Relaxed crystal structures

Pt2SnSb (Pmmn), relaxed in r2SCAN:
{"group": "Pmmn", "origin": 2, "cell": {"a": 4.169, "b": 5.499, "c": 7.176}, "sites": [["Pt", "4e", 0.25, 0.0011, 0.7498], ["Sb", "2a", 0.25, 0.25, 0.0868], ["Sn", "2b", 0.25, 0.75, 0.4183]]}

Pt2GeSb (Pmmn), relaxed in r2SCAN:
{"group": "Pmmn", "origin": 2, "cell": {"a": 4.002, "b": 5.471, "c": 6.95}, "sites": [["Pt", "4e", 0.25, 0.0038, 0.7288], ["Sb", "2a", 0.25, 0.25, 0.0873], ["Ge", "2b", 0.25, 0.75, 0.4196]]}

Pt2SnSb (Pmma), relaxed in r2SCAN:
{"group": "Pmma", "cell": {"a": 5.497, "b": 4.154, "c": 7.199}, "sites": [["Pt", "2a", 0, 0, 0], ["Pt", "2d", 0, 0.5, 0.5], ["Sn", "2e", 0.25, 0, 0.3351], ["Sb", "2f", 0.25, 0.5, 0.831]]}

Pt2SnSb (Pnma), relaxed in r2SCAN:
{"group": "Pbnm", "cell": {"a": 8.304, "b": 7.21, "c": 5.487}, "sites": [["Pt", "8d", 0.875, 0.7469, -0.0002], ["Sn", "4c", 0.8765, 0.0791, 0.25], ["Sb", "4c", 0.3732, 0.0874, 0.25]]}
